Relaxed surfaces of Ba8Ta7O24 (P3m1)

Miller indices refer to the conventional cell with roughly a = 5.9 Å, c = 19.2 Å. A slab's termination, or an adsorbate's site, needn't be the most stable one. Unless it was free, the lattice is the bulk crystal's, which may come from another functional.

A (11-20) slab with Ba4Ta2O6 beyond the crystal's formula (Ba36O102Ta30), relaxed in r2SCAN:
168
Lattice="10.1335 0 0 0 19.0027 0 0 0 30.4264" pbc="T T F"
O 6.666 15.315 7.114
Ba 8.4 13.586 8.024
Ta 5.189 15.052 8.144
Ba 1.416 16.395 8.181
O 3.87 16.061 9.085
O 5.736 13.737 9.323
O 0.566 13.944 9.342
O 7.722 11.538 9.444
O 5.998 2.527 9.474
O 5.824 9.023 9.552
O 2.226 18.364 9.555
O 9.289 6.572 9.704
O 9.404 16.411 9.665
O 2.624 4.189 9.761
Ba 3.726 1.767 10.38
Ba 6.786 6.805 10.589
Ba 0.12 4.254 10.663
Ba 3.483 9.086 10.684
Ta 6.816 10.105 10.697
O 4.886 18.319 10.729
Ta 0.033 7.713 10.841
Ta 6.682 12.652 10.82
Ba 3.247 13.63 10.814
O 8.321 13.965 10.753
Ta 10.044 15.043 10.834
Ba 6.819 16.516 10.817
Ta 3.289 17.389 10.832
O 8.524 2.282 10.87
Ta 3.419 5.346 10.933
O 1.721 6.731 10.927
O 8.536 9.059 10.908
O 5.125 11.402 10.943
Ba 10.053 11.363 10.851
O 1.702 15.94 10.904
Ta 6.825 3.039 10.999
O 5.163 4.59 11.013
Ba 0.074 18.989 11.202
O 1.122 2.234 12.085
O 7.694 4.612 12.119
O 4.237 15.971 12.148
O 7.595 11.512 12.203
O 0.731 13.714 12.235
O 5.991 2.081 12.315
O 4.269 6.856 12.318
O 0.908 9.075 12.276
O 2.457 11.463 12.251
O 5.835 13.759 12.328
O 2.595 18.309 12.265
O 7.757 18.359 12.291
O 6.031 9.036 12.364
O 9.311 6.927 12.496
O 9.284 15.968 12.458
O 2.601 4.608 12.557
Ta 1.768 3.034 13.637
O 10.122 4.469 13.634
Ta 8.504 5.557 13.71
Ta 5.139 7.879 13.713
Ba 8.484 9.282 13.731
Ta 1.737 10.165 13.705
Ba 5.098 11.425 13.726
Ta 1.648 12.706 13.731
O 3.354 13.813 13.701
Ta 5.029 15.019 13.689
O 6.684 16.053 13.697
O 3.4 2.175 13.798
Ba 1.741 6.746 13.791
O 6.768 6.728 13.775
O 3.492 9.095 13.764
O 0.063 11.403 13.777
Ba 8.406 13.646 13.757
Ba 1.639 16.367 13.799
Ta 8.417 17.393 13.763
O 9.997 18.39 13.81
Ba 5.011 18.967 13.771
Ba 8.424 1.838 13.91
Ba 5.114 4.249 13.864
O 0.832 2.189 15.027
O 7.641 4.4 15.054
O 2.513 11.471 15.139
O 4.155 16.101 15.075
O 7.538 18.405 15.052
O 4.241 6.705 15.186
O 9.308 6.705 15.241
O 0.889 9.038 15.225
O 5.956 9.038 15.201
O 0.765 13.817 15.246
O 5.831 13.817 15.181
O 7.58 11.471 15.288
O 5.899 2.189 15.4
O 2.575 4.4 15.373
O 9.222 16.101 15.352
O 2.471 18.405 15.374
Ba 3.357 1.838 16.517
O 8.467 2.175 16.628
Ba 0.047 4.249 16.562
Ba 6.807 6.746 16.635
O 5.13 11.403 16.649
Ba 6.705 16.367 16.627
O 4.931 18.39 16.616
Ta 3.437 5.557 16.717
O 1.701 6.728 16.652
Ta 0.072 7.879 16.714
O 8.558 9.095 16.662
Ba 3.417 9.282 16.696
Ta 6.803 10.165 16.721
Ba 0.031 11.425 16.701
Ta 6.715 12.706 16.695
Ba 3.34 13.646 16.67
O 8.421 13.813 16.725
Ta 10.096 15.019 16.737
O 1.617 16.053 16.729
Ta 3.35 17.393 16.663
Ba 10.078 18.967 16.656
Ta 6.834 3.034 16.789
O 5.055 4.469 16.793
O 7.668 4.608 17.869
O 4.244 6.927 17.931
O 4.217 15.968 17.968
O 0.924 2.081 18.111
O 9.335 6.856 18.108
O 0.965 9.036 18.063
O 0.769 13.759 18.098
O 2.69 18.359 18.136
O 5.975 9.075 18.15
O 2.528 11.512 18.224
O 7.523 11.463 18.176
O 5.798 13.714 18.191
O 7.662 18.309 18.162
O 6.189 2.234 18.341
O 2.627 4.612 18.308
O 9.304 15.971 18.278
Ba 5.141 18.989 19.225
Ta 1.758 3.039 19.427
O 0.096 4.59 19.414
Ta 8.486 5.346 19.493
O 6.787 6.731 19.499
O 3.47 9.059 19.518
O 0.058 11.402 19.484
O 6.769 15.94 19.523
O 3.458 2.282 19.556
Ta 5.099 7.713 19.586
Ba 4.987 11.363 19.575
Ta 1.616 12.652 19.607
Ba 8.314 13.63 19.612
Ta 4.978 15.043 19.593
Ba 1.753 16.516 19.609
Ta 8.355 17.389 19.594
Ba 8.55 9.086 19.742
Ta 1.749 10.105 19.729
O 3.254 13.965 19.674
O 9.953 18.319 19.697
Ba 5.187 4.254 19.764
Ba 1.719 6.805 19.837
Ba 8.793 1.767 20.046
O 7.691 4.189 20.666
O 4.222 6.572 20.723
O 4.337 16.411 20.762
O 0.757 9.023 20.874
O 7.292 18.364 20.871
O 0.932 2.527 20.952
O 2.655 11.538 20.982
O 0.67 13.737 21.103
O 5.632 13.944 21.085
O 8.936 16.061 21.342
Ba 6.483 16.395 22.245
Ta 0.122 15.052 22.282
Ba 3.333 13.586 22.402
O 1.599 15.315 23.313

A (11-20) slab with Ba8O2 beyond the crystal's formula (Ba40O98Ta28), relaxed in r2SCAN:
166
Lattice="10.1335 0 0 0 19.0027 0 0 0 30.4264" pbc="T T F"
Ba 8.248 2.166 7.757
Ba 4.426 4.328 7.994
Ba 0.964 16.544 7.951
Ba 4.827 18.916 8.04
O 3.256 17.094 8.807
O 5.751 2.248 9.23
O 4.174 6.447 9.468
O 9.33 6.651 9.646
O 5.887 8.954 9.588
O 7.577 11.504 9.601
O 5.813 14.114 9.733
O 2.607 4.143 9.768
O 9.535 16.558 9.876
O 8.364 2.293 10.282
Ba 6.774 6.601 10.534
O 4.881 18.307 10.537
Ba 3.509 9.013 10.633
O 1.884 15.676 10.594
Ta 6.653 3.006 10.721
Ba 0.023 4.298 10.655
Ta 6.811 10.042 10.722
Ta 6.814 12.927 10.728
Ta 3.397 17.157 10.714
Ba 9.994 11.415 10.784
Ba 3.464 13.477 10.751
Ba 6.933 16.392 10.753
Ta 3.382 5.483 10.879
O 1.721 6.765 10.925
Ta 0.016 7.732 10.853
O 8.501 9.071 10.9
O 5.309 11.472 10.891
O 8.445 13.934 10.92
O 5.017 4.333 11.002
Ta 0.075 15.136 10.969
Ba 9.897 0.086 11.114
Ba 3.415 1.841 11.097
O 2.287 18.359 11.533
O 4.238 16.007 12.081
O 0.864 2.261 12.201
O 7.72 4.413 12.232
O 2.508 11.437 12.234
O 7.57 11.482 12.186
O 6.031 2.128 12.279
O 4.269 6.78 12.298
O 0.86 9.066 12.314
O 0.862 13.809 12.26
O 5.976 9.076 12.358
O 5.969 13.79 12.422
O 7.676 18.374 12.357
O 2.523 4.541 12.501
O 9.249 6.892 12.466
O 9.144 15.91 12.541
O 3.266 2.151 13.727
Ta 1.635 3.113 13.704
O 10.115 4.485 13.732
Ta 8.427 5.535 13.693
O 6.746 6.696 13.733
Ta 5.112 7.865 13.748
O 3.471 9.067 13.723
Ba 8.487 9.299 13.728
Ta 1.754 10.151 13.691
Ba 5.183 11.41 13.678
Ta 1.728 12.699 13.702
O 3.442 13.785 13.679
O 10.032 18.355 13.741
Ba 5.064 4.244 13.768
Ba 1.709 6.715 13.813
O 0.107 11.444 13.751
Ba 8.453 13.569 13.757
Ta 5.094 14.986 13.765
O 6.615 16.182 13.776
Ba 1.679 16.404 13.774
Ta 8.425 17.375 13.779
Ba 8.354 1.947 13.91
Ba 5.213 18.986 13.955
O 0.783 2.188 15.115
O 7.592 4.404 15.114
O 2.525 11.453 15.135
O 4.121 16.091 15.065
O 4.219 6.732 15.17
O 0.895 9.028 15.242
O 5.962 9.028 15.184
O 0.83 13.879 15.207
O 5.896 13.879 15.22
O 7.659 18.417 15.166
O 5.85 2.188 15.311
O 2.525 4.404 15.312
O 9.285 6.732 15.257
O 7.592 11.453 15.291
O 2.592 18.417 15.26
O 9.188 16.091 15.362
Ba 3.287 1.947 16.516
Ba 0.147 18.986 16.471
Ba 6.776 6.715 16.613
Ta 3.358 17.375 16.647
O 8.332 2.151 16.7
Ta 6.702 3.113 16.723
Ba 10.13 4.244 16.659
O 5.049 4.485 16.694
Ta 3.361 5.535 16.733
O 1.679 6.696 16.694
Ta 0.045 7.865 16.679
O 8.538 9.067 16.704
Ba 3.42 9.299 16.698
Ta 6.821 10.151 16.735
Ba 0.116 11.41 16.749
O 5.173 11.444 16.676
Ta 6.795 12.699 16.725
Ba 3.386 13.569 16.669
O 8.509 13.785 16.748
Ta 0.027 14.986 16.661
O 1.549 16.182 16.651
Ba 6.746 16.404 16.652
O 4.965 18.355 16.685
O 7.59 4.541 17.925
O 4.078 15.91 17.886
O 4.183 6.892 17.96
O 0.902 13.79 18.004
O 0.964 2.128 18.147
O 9.335 6.78 18.128
O 0.909 9.076 18.069
O 5.927 9.066 18.113
O 2.61 18.374 18.069
O 5.931 2.261 18.225
O 2.654 4.413 18.194
O 7.575 11.437 18.193
O 2.503 11.482 18.24
O 5.929 13.809 18.166
O 9.304 16.007 18.346
O 7.354 18.359 18.893
Ba 4.831 0.086 19.313
Ba 8.481 1.841 19.33
O 10.084 4.333 19.424
Ta 8.448 5.483 19.548
O 6.788 6.765 19.501
O 3.434 9.071 19.526
O 0.242 11.472 19.536
O 3.379 13.934 19.507
Ta 5.142 15.136 19.457
Ta 5.083 7.732 19.573
Ba 4.927 11.415 19.642
Ta 1.587 3.006 19.706
Ta 1.745 10.042 19.705
Ta 1.747 12.927 19.698
Ba 8.531 13.477 19.676
Ba 1.867 16.392 19.674
Ta 8.464 17.157 19.712
Ba 5.09 4.298 19.771
Ba 8.576 9.013 19.794
O 6.951 15.676 19.833
Ba 1.707 6.601 19.892
O 9.947 18.307 19.889
O 3.298 2.293 20.145
O 4.468 16.558 20.55
O 7.674 4.143 20.658
O 0.747 14.114 20.693
O 4.263 6.651 20.78
O 0.82 8.954 20.839
O 2.511 11.504 20.826
O 9.241 6.447 20.958
O 0.684 2.248 21.197
O 8.323 17.094 21.619
Ba 9.493 4.328 22.433
Ba 9.894 18.916 22.387
Ba 6.031 16.544 22.475
Ba 3.181 2.166 22.67

A (11-20) slab with Ba10O2 beyond the crystal's formula (Ba42O98Ta28), relaxed in r2SCAN:
168
Lattice="10.1335 0 0 0 19.0027 0 0 0 30.4264" pbc="T T F"
Ba 8.203 2.051 7.788
Ba 4.489 4.352 7.981
Ba 1.107 16.691 7.982
Ba 4.661 18.97 7.997
Ba 8.22 13.636 8.07
O 5.773 2.233 9.239
O 9.297 15.748 9.317
O 2.511 18.309 9.309
O 4.208 6.451 9.478
O 5.924 8.941 9.533
O 6.167 13.974 9.529
O 9.348 6.629 9.644
O 7.639 11.481 9.578
O 2.637 4.136 9.752
O 8.388 2.263 10.319
O 4.958 18.233 10.407
Ba 0.04 4.272 10.626
Ba 6.794 6.56 10.555
Ba 3.534 9.025 10.633
Ta 6.683 2.982 10.731
Ta 6.858 9.974 10.694
Ba 3.394 13.744 10.685
O 1.587 16.103 10.72
Ba 6.785 16.403 10.716
Ta 3.334 17.375 10.771
Ta 3.404 5.473 10.875
O 1.75 6.755 10.915
Ta 0.045 7.698 10.854
O 8.522 9.029 10.895
Ba 10.077 11.344 10.927
O 5.303 11.445 10.862
Ta 6.739 12.813 10.892
Ta 10.11 15.022 10.872
O 5.031 4.322 11.012
O 8.507 13.743 10.968
Ba 3.451 1.892 11.109
Ba 0.07 0.027 11.2
O 0.899 2.254 12.19
O 7.727 4.392 12.24
O 7.561 11.417 12.198
O 0.91 13.787 12.235
O 4.25 16.047 12.167
O 7.831 18.328 12.163
O 2.592 18.372 12.173
O 6.009 2.106 12.276
O 4.274 6.773 12.302
O 0.879 9.05 12.329
O 5.99 9.049 12.315
O 2.556 11.44 12.268
O 5.94 13.796 12.378
O 9.319 15.94 12.44
O 2.535 4.533 12.491
O 9.264 6.876 12.465
Ta 1.639 3.113 13.719
O 10.127 4.481 13.728
Ta 8.439 5.529 13.696
O 6.761 6.694 13.726
Ta 5.121 7.86 13.741
O 3.484 9.068 13.731
Ba 8.492 9.265 13.744
Ta 1.768 10.159 13.708
Ba 5.145 11.413 13.714
Ta 1.747 12.724 13.703
O 3.453 13.831 13.707
O 6.711 16.129 13.679
Ta 8.416 17.396 13.685
O 3.274 2.164 13.753
Ba 5.064 4.244 13.778
Ba 1.723 6.712 13.81
O 0.118 11.446 13.758
Ba 8.49 13.616 13.795
Ta 5.059 15.061 13.754
Ba 1.697 16.415 13.798
O 10.03 18.38 13.752
Ba 8.315 1.937 13.85
Ba 5.038 18.991 13.969
O 7.578 18.46 14.983
O 0.771 2.188 15.108
O 7.592 4.404 15.119
O 2.551 11.467 15.138
O 4.182 16.145 15.118
O 4.233 6.729 15.171
O 5.977 9.034 15.164
O 0.854 13.887 15.224
O 5.92 13.887 15.202
O 5.838 2.188 15.318
O 2.525 4.404 15.308
O 9.3 6.729 15.256
O 0.91 9.034 15.263
O 7.618 11.467 15.288
O 9.249 16.145 15.309
O 2.511 18.46 15.444
Ba 10.105 18.991 16.458
Ba 3.249 1.937 16.576
Ba 10.131 4.244 16.649
Ba 6.79 6.712 16.616
Ba 3.424 13.616 16.632
Ba 6.764 16.415 16.629
O 8.341 2.164 16.674
Ta 6.706 3.113 16.707
O 5.06 4.481 16.698
Ta 3.372 5.529 16.731
O 1.694 6.694 16.7
Ta 0.055 7.86 16.685
O 8.55 9.068 16.695
Ba 3.426 9.265 16.683
Ta 6.834 10.159 16.718
Ba 0.078 11.413 16.712
O 5.185 11.446 16.668
Ta 6.814 12.724 16.724
O 8.52 13.831 16.719
Ta 10.126 15.061 16.672
O 1.645 16.129 16.747
Ta 3.35 17.396 16.741
O 4.963 18.38 16.675
O 7.602 4.533 17.936
O 4.198 6.876 17.961
O 0.874 13.796 18.049
O 4.253 15.94 17.986
O 0.942 2.106 18.15
O 9.341 6.773 18.125
O 0.923 9.049 18.111
O 5.946 9.05 18.098
O 5.966 2.254 18.237
O 2.661 4.392 18.187
O 2.495 11.417 18.229
O 7.623 11.44 18.159
O 5.976 13.787 18.192
O 9.317 16.047 18.259
O 2.764 18.328 18.263
O 7.659 18.372 18.253
Ba 5.137 0.027 19.226
Ba 8.518 1.892 19.317
O 10.097 4.322 19.415
O 6.816 6.755 19.511
O 3.455 9.029 19.532
Ba 5.011 11.344 19.499
Ta 1.672 12.813 19.534
O 3.44 13.743 19.458
Ta 8.471 5.473 19.552
Ta 5.112 7.698 19.573
O 0.236 11.445 19.564
Ta 5.043 15.022 19.554
Ta 1.617 2.982 19.695
Ta 1.791 9.974 19.732
Ba 8.461 13.744 19.742
O 6.653 16.103 19.706
Ba 1.718 16.403 19.711
Ta 8.401 17.375 19.655
Ba 5.107 4.272 19.8
Ba 8.601 9.025 19.793
Ba 1.727 6.56 19.871
O 10.024 18.233 20.02
O 3.321 2.263 20.107
O 7.704 4.136 20.675
O 4.282 6.629 20.782
O 2.573 11.481 20.849
O 9.275 6.451 20.948
O 0.857 8.941 20.894
O 1.101 13.974 20.897
O 4.23 15.748 21.11
O 7.577 18.309 21.117
O 0.707 2.233 21.187
Ba 9.555 4.352 22.446
Ba 3.153 13.636 22.357
Ba 6.174 16.691 22.445
Ba 9.727 18.97 22.43
Ba 3.136 2.051 22.639
